Relaxed structures from a DFT study of interstitial Si near the interface of SiO2 on Si3N4

They can include metastable forms and reference structures, such as a clean host or a free molecule. Learned potentials proposed many of the starting structures, and made any amorphous part.

A periodic cell (H22N162O150Si195, charge -1, net moment 1 μB), relaxed in HSE06:
529
Lattice="11.3 11.3 0 -11.3 11.3 0 0.0291 0.0511 25.4063" pbc="T T T"
Si 1.034 7.908 -0.001
O 6.286 10.138 0.12
Si 6.833 8.61 0.194
O -5.033 10.12 0.168
Si -4.442 8.61 0.258
Si -8.102 9.715 0.337
Si 3.198 9.709 0.302
O -0.787 10.555 0.316
O -2.309 17.165 0.285
N 1.79 17.776 0.306
O -2.31 5.88 0.372
N 1.78 6.439 0.366
N -0.594 7.835 0.443
O 10.428 10.555 0.418
N -0.603 19.154 0.412
O 4.985 5.875 0.739
Si -1.693 13.49 0.654
Si -1.677 2.209 0.782
N -7.127 8.343 0.822
N 4.177 8.344 0.777
O 4.995 17.2 0.782
N 1.67 9.237 0.892
O -0.25 14.201 0.908
N 1.65 20.575 0.898
O -0.231 2.909 1.017
Si 1.137 13.302 1.035
Si -5.202 16.03 1.017
Si 1.13 1.975 1.124
N 3.762 11.121 1.087
Si 6.122 16.074 1.088
N -7.552 11.114 1.151
N -3.035 14.329 1.236
N -3.019 3.058 1.335
Si 3.452 3.777 1.345
Si -5.822 10.869 1.33
Si 5.495 10.893 1.276
Si 3.471 15.113 1.295
Si -1.312 17.87 1.343
Si -1.303 6.583 1.423
N 6.258 12.313 1.638
O 2.544 13.826 1.642
N -5.051 12.289 1.652
O -8.754 13.782 1.711
N -6.23 14.759 1.706
N 5.075 14.787 1.71
N -4.684 7.937 1.832
N 6.593 7.931 1.769
N -2.051 12.124 1.803
Si -0.679 11.1 1.878
N -0.095 16.786 1.928
Si 1.525 17.417 1.919
N -0.115 5.465 2.015
Si 1.504 6.085 1.982
Si 10.596 11.085 1.974
N 9.255 12.152 1.961
Si -3.538 12.851 2.069
Si 7.751 12.871 2.139
N 0.675 12.159 2.193
N 0.649 0.845 2.299
N 2.681 4.905 2.349
Si 5.013 8.39 2.339
N 2.707 16.245 2.3
N -4.208 16.52 2.338
N -4.201 5.257 2.439
Si -6.281 8.374 2.387
Si 1.294 9.169 2.587
Si 1.313 20.484 2.61
Si -5.785 13.424 2.743
Si 5.491 13.437 2.727
Si -3.278 15.151 2.735
Si -3.287 3.868 2.843
N -6.119 10.008 2.839
N 5.197 10.024 2.78
N -2.204 18.32 2.809
N -2.16 7.082 2.896
N -0.324 9.747 2.852
Si 3.747 10.989 2.888
Si -3.958 18.151 2.851
N -0.319 21.025 2.941
Si -3.913 6.9 2.962
H -1.041 9.041 2.973
Si -7.561 10.983 2.955
N 1.503 18.818 3.009
H -1.015 20.286 2.96
N 1.458 7.509 3.084
H 3.359 7.212 3.429
N -4.215 13.823 3.404
N 7.03 13.832 3.445
Si -0.322 15.905 3.383
Si -0.342 4.56 3.469
N 2.376 10.156 3.527
H 3.658 18.097 3.469
N 4.317 7.46 3.609
N -8.938 10.15 3.616
N 4.297 12.53 3.637
N -1.812 15.128 3.642
N -6.886 7.426 3.687
N -6.993 12.54 3.67
N 0.865 14.707 3.687
N 0.854 3.369 3.776
N -1.825 3.79 3.764
Si 0.691 12.979 3.807
Si 2.374 15.507 3.809
Si 0.712 1.637 3.931
Si 2.351 4.198 3.869
H -1.601 13.094 3.997
H 9.707 12.802 4.287
N 6.686 7.208 4.449
N -0.856 12.554 4.399
Si -1.698 17.958 4.441
Si -1.659 6.687 4.533
N -0.149 17.327 4.546
N -0.163 5.948 4.635
N -4.467 7.358 4.58
Si 1.376 18.215 4.641
N -0.742 1.145 4.691
N 2.382 5.634 4.739
Si 1.3 6.875 4.731
N 2.389 16.918 4.699
N 1.948 12.444 4.88
N 3.442 14.804 4.944
N 3.388 3.49 5.019
N -9.32 12.396 4.99
N -2.871 5.529 5.117
Si 5.117 7.112 5.076
Si 1.858 10.726 5.102
Si 3.514 13.148 5.103
N -2.854 16.768 5.106
Si -6.045 7.172 5.165
Si -7.75 13.136 5.159
H 7.364 13.79 5.242
Si -9.344 10.677 5.265
H -3.896 13.672 5.381
Si -2.244 15.224 5.365
Si -2.273 3.998 5.48
N -2.266 19.123 5.543
N 0.306 10.439 5.669
N -2.021 7.755 5.833
Si -1.05 11.622 5.77
Si -3.636 18.056 5.772
Si -3.505 6.839 5.933
Si 3.311 16.262 5.927
Si 3.267 4.956 5.974
N 4.831 5.601 6.001
N -3.171 13.968 6.034
N 8.034 14.012 5.985
N 4.876 16.928 6.003
N 2.008 19.046 6.03
Si 10.46 11.484 6.068
H -0.258 16.078 6.063
N 0.483 21.635 6.094
N 1.796 7.687 6.192
N -8.08 10.185 6.315
N 3.009 10.169 6.278
N -2.374 10.67 6.277
H -0.475 5.011 6.381
N 4.938 8.218 6.442
N 9.03 10.617 6.407
N -0.941 15.407 6.398
H -5.584 10.698 6.47
H 5.494 10.678 6.488
N -6.195 8.241 6.553
N -1.124 4.293 6.675
N -6.999 12.865 6.694
N 4.157 12.854 6.706
Si -7.876 8.539 6.781
Si 3.268 8.524 6.762
Si -2.312 20.216 6.767
Si -2.002 9.078 6.876
Si 4.214 11.149 7.016
Si -6.85 11.171 7.03
N -0.595 12.208 7.272
N 2.281 16.462 7.324
N -4.358 17.881 7.297
N 2.265 5.193 7.381
N -4.286 6.53 7.402
Si 0.316 10.689 7.385
Si -5.519 16.566 7.416
Si 5.792 16.571 7.437
N 7.407 9.216 7.505
Si 1.801 18.134 7.536
N -0.544 0.819 7.635
Si 7.498 13.797 7.593
Si 1.78 6.806 7.739
Si 6.162 8.114 7.741
N -3.584 9.138 7.703
Si 7.931 10.812 7.731
Si -3.697 13.86 7.679
N 6.067 14.837 7.695
N -5.155 14.886 7.683
Si 0.638 21.919 7.834
Si -4.936 8.138 7.852
N -0.486 9.254 7.894
Si -3.175 10.904 7.871
Si -0.453 18.138 7.934
N 6.906 12.156 8.028
N -4.327 12.253 8.038
Si -6.537 13.882 8.112
Si 4.636 13.894 8.12
Si -0.96 15.293 8.063
N -1.36 19.604 8.081
N 1.537 11.571 8.222
N -9.394 11.737 8.181
N 0.628 3.219 8.318
Si -1.028 3.788 8.268
N 3.116 7.716 8.307
N 3.108 18.976 8.271
N 0.541 14.504 8.37
Si 0.73 1.584 8.506
N -2.302 2.641 8.47
Si 0.368 12.826 8.485
N -2.286 14.334 8.639
Si 2.014 4.116 8.667
N 4.178 10.879 8.733
N -6.883 10.969 8.744
Si 1.911 15.444 8.652
N 4.886 5.581 8.826
N 4.89 16.88 8.834
N -7.966 14.443 8.886
N 3.232 14.457 8.915
N 0.561 6.956 8.957
N -0.806 16.805 8.959
N 9.052 10.747 9.201
N -2.229 10.934 9.214
Si -0.828 20.799 9.2
Si 0.226 8.629 9.297
Si 5.646 11.693 9.256
Si -5.467 11.784 9.322
Si 9.635 12.546 9.331
Si 4.251 7.042 9.42
Si -7.033 7.063 9.407
N -5.694 8.192 9.442
N 5.565 8.172 9.403
Si 2.543 11.013 9.466
Si -8.468 11.129 9.515
N -1.073 4.842 9.619
H -6.011 16.353 9.593
H 5.262 16.352 9.614
N 5.061 13.179 9.72
N -6.11 13.269 9.757
N 1.686 9.563 9.882
N -9.19 9.712 9.893
N -0.07 1.166 9.985
N -0.265 12.693 10.082
H -1.92 4.821 10.167
N 1.737 4.871 10.192
Si 0.248 5.749 10.22
N 6.501 10.637 10.242
Si -1.697 13.777 10.194
N 1.602 16.246 10.169
N -4.708 10.728 10.363
Si 3.521 13.632 10.431
Si -7.639 13.708 10.454
Si -0.115 16.482 10.542
Si -3.021 11.237 10.587
Si 8.096 11.101 10.65
N 2.404 12.309 10.716
N 8.597 12.731 10.733
N -0.377 20.116 10.704
Si 5.857 9.142 10.796
Si -5.368 9.21 10.811
N -8.783 12.45 10.765
N -0.392 8.686 10.898
H -2.472 18.507 10.889
N 3.869 6.542 11.031
H -2.489 7.026 11.038
N -1.096 15.181 11.028
N 3.845 17.823 11
N -2.867 12.956 11.073
Si 1.282 20.572 11.23
Si 2.863 16.392 11.329
Si 0.783 0.88 11.405
Si 2.949 5.078 11.379
Si 0.629 12.181 11.409
Si 1.161 9.231 11.471
Si -1.3 18.962 11.645
N 3.614 14.835 11.704
N -7.57 14.874 11.74
Si -1.327 7.548 11.768
N -0.193 17.647 11.845
N -0.122 6.265 11.856
O -4.209 8.771 11.908
O 7.051 8.759 11.87
N -6.76 9.19 11.905
N 4.481 9.204 11.888
H -0.929 14.939 11.996
N -10.342 10.661 12.22
N -2.537 10.796 12.242
N 8.718 10.767 12.213
Si -7.54 7.689 12.263
Si 3.771 7.679 12.315
N 0.937 10.689 12.298
Si 9.139 12.495 12.336
N 2.022 19.369 12.311
N 2.046 8.048 12.414
N -0.478 1.632 12.545
Si -2.241 12.458 12.58
N -0.527 12.88 12.683
O 2.255 5.465 12.805
O 2.165 16.767 12.76
Si 1.158 6.649 12.945
O 5.6 16.064 12.903
Si 1.128 18.012 12.889
Si 7.445 9.943 12.964
Si -3.839 9.992 12.956
N -5.197 11.103 13.05
N 6.105 11.081 12.97
O -5.653 16.084 12.965
Si 4.509 14.874 13.22
N -1.675 19.578 13.219
N -1.677 8.175 13.32
Si -6.659 10.252 13.291
Si 4.627 10.276 13.285
Si -6.74 14.891 13.286
O 8.028 13.043 13.426
H -1.152 20.429 13.395
H -1.162 9.036 13.472
O -8.015 11.117 13.484
O 3.272 11.138 13.508
O 5.387 13.559 13.511
O -5.87 13.595 13.639
N -6.671 7.069 13.723
N 4.695 7.111 13.748
Si -9.576 10.732 13.728
Si 1.714 10.757 13.804
Si 6.538 12.499 13.832
O -3.248 12.931 13.784
Si -5.307 5.995 13.881
O -3.859 6.783 13.88
Si -5.244 17.325 13.908
O -3.791 18.097 13.86
Si -4.798 12.465 13.998
Si 0.108 1.88 14.107
Si 0.14 13.178 14.189
O 1.215 14.375 14.195
O 1.118 3.13 14.251
O 0.856 6.904 14.529
Si -2.899 7.976 14.497
O -10.322 11.893 14.545
O 0.832 18.252 14.482
Si -2.822 19.288 14.459
O 3.581 3.768 14.618
N -3.72 9.482 14.621
N 7.601 9.47 14.612
O 3.613 15.055 14.609
O 1.541 9.445 14.694
O 0.954 11.866 14.671
O 1.541 20.759 14.674
N -6.445 9.554 14.882
N 4.889 9.604 14.878
O -1.1 2.039 15.15
Si -6.789 7.931 15.215
Si 4.551 7.976 15.24
O -5.113 5.176 15.284
O -0.997 13.519 15.259
O -5.062 16.541 15.326
Si 2.231 3.32 15.426
O 6.492 11.897 15.36
Si 2.265 14.606 15.418
Si 1.539 19.357 15.443
Si 1.556 8.041 15.463
O -4.943 11.843 15.504
Si -5.014 10.198 15.611
Si 6.339 10.263 15.573
O 3.084 7.674 15.826
O 3.05 18.944 15.825
O -2.207 7.78 15.947
O -2.114 19.081 15.896
O -8.88 13.2 16.241
O -5.672 7.406 16.301
O 5.646 7.458 16.349
O 2.437 13.198 16.266
O 1.536 15.676 16.449
O 1.548 4.399 16.481
Si -4.972 5.979 16.673
Si -4.942 17.333 16.72
Si -1.068 1.956 16.753
O -0.79 5.826 16.831
Si -1.035 13.322 16.849
O -0.783 17.102 16.819
O 0.844 8.249 16.889
O 0.834 19.571 16.878
Si -2.014 6.805 17.212
O -5.142 9.954 17.23
O 6.22 10.062 17.189
O 8.758 12.82 17.182
O -2.532 12.88 17.174
Si -1.96 18.137 17.199
O 0.098 0.971 17.254
O -3.481 6.097 17.303
O 0.102 12.287 17.314
O -3.449 17.486 17.329
O -0.746 3.374 17.407
Si 0.195 4.67 17.378
Si -9.596 12.212 17.36
Si 1.708 12.212 17.387
Si 0.232 15.989 17.402
O -9.31 10.594 17.485
O 1.969 10.587 17.509
O -0.694 14.691 17.598
O -5.774 16.45 17.747
O 5.477 16.434 17.716
Si 1.215 9.261 18.108
Si 1.242 20.572 18.096
O -6.611 14.111 18.388
O 4.712 14.103 18.37
O -1.666 7.518 18.641
Si -5.462 10.765 18.598
Si 5.866 10.802 18.589
Si -3.323 13.082 18.553
Si 7.992 13.112 18.56
O -4.015 14.546 18.62
O 7.304 14.578 18.576
O -1.59 18.852 18.621
O -0.217 9.696 18.735
O 4.403 11.474 18.732
O -4.455 11.992 18.693
O -9.027 12.885 18.722
O 2.292 12.882 18.744
Si -5.484 15.22 18.736
Si 5.824 15.23 18.715
O -6.908 11.475 18.754
O 6.843 12.044 18.756
O -0.17 21.03 18.754
O 0.528 5.021 18.905
O 0.637 16.446 18.884
Si -7.466 12.95 19.131
Si 3.859 12.953 19.123
O 2.075 8.401 19.209
O 2.111 19.715 19.197
Si -1.338 8.84 19.535
Si -1.292 20.166 19.541
O -2.244 12.761 19.703
O 9.061 12.829 19.729
O -2.749 9.578 19.776
O 8.581 9.58 19.762
O -5.273 9.836 19.923
O 6.057 9.832 19.879
O 3.786 6.527 20.197
O -5.577 15.919 20.181
O 5.752 15.947 20.154
O 3.846 17.884 20.22
Si 0.702 4.932 20.502
Si 2.466 7.444 20.476
Si 0.764 16.284 20.482
Si 2.515 18.789 20.484
O 1.81 3.782 20.745
O -7.398 13.394 20.683
O 3.956 13.414 20.667
O 1.866 15.122 20.701
Si 7.375 9.83 20.827
O 1.269 6.412 20.901
Si -3.944 9.835 20.853
O 1.33 17.751 20.933
O -0.719 8.72 21.043
Si 4.797 5.591 21.073
Si 4.85 16.92 21.073
O -0.691 20.059 21.061
Si -2.337 12.264 21.237
Si 8.961 12.284 21.248
O -0.627 15.837 21.248
O -0.67 4.507 21.309
Si 3.103 3.213 21.528
O -3.65 11.317 21.495
O 7.666 11.306 21.483
Si 3.152 14.544 21.493
O -1.081 11.329 21.623
O 10.239 11.367 21.603
O 2.845 8.409 21.732
O 2.877 19.774 21.732
O 4.012 15.84 21.949
O 3.967 4.515 21.963
O -5.497 6.528 21.98
O 5.736 6.539 21.952
O -4.039 8.703 22.011
O 7.251 8.69 21.971
O -2.33 13.692 22.003
Si -0.487 9.919 22.139
O 8.935 13.682 22.067
Si -0.456 21.273 22.144
O 1.09 10.221 22.365
O -10.178 10.284 22.369
Si -1.249 14.839 22.411
Si -1.276 3.519 22.483
Si 6.775 7.387 22.835
O -8.668 13.733 22.84
O 2.665 13.758 22.792
Si -4.489 7.396 22.884
O -0.041 2.644 23.026
Si -9.114 9.226 22.976
Si 2.159 9.172 22.97
O -0.009 13.977 22.958
O -3.259 17.749 23.222
O -3.217 6.47 23.291
O -1.188 9.415 23.5
O -1.158 20.812 23.52
O -1.982 15.614 23.628
Si 1.378 2.899 23.718
O -1.984 4.306 23.708
Si 1.407 14.234 23.653
O 1.451 15.913 23.718
O 1.416 4.579 23.777
O 1.257 8.118 23.813
O 1.26 19.476 23.797
O 3.635 6.5 24.002
O 3.682 17.839 23.994
O -8.092 9.836 24.089
O 3.186 9.816 24.057
N 6.073 7.772 24.348
Si -2.981 5.342 24.446
N -5.193 7.777 24.399
Si -3 16.624 24.372
Si 2.51 5.463 24.602
Si 2.537 16.8 24.553
H -1.77 13.058 24.687
H 9.543 13.045 24.825
O 1.493 13.18 24.879
O 1.458 1.853 24.957
O -4.383 4.732 25.027
O -4.403 16.006 24.954
Si 4.68 7.133 25.106
Si -6.6 7.151 25.137
Si -1.348 9.237 25.094
Si -1.371 20.56 25.098
O 3.314 4.188 25.205
O 3.346 15.528 25.156
O 8.407 8.847 25.294
O -2.872 8.889 25.37
Si 1.059 19.299 25.386
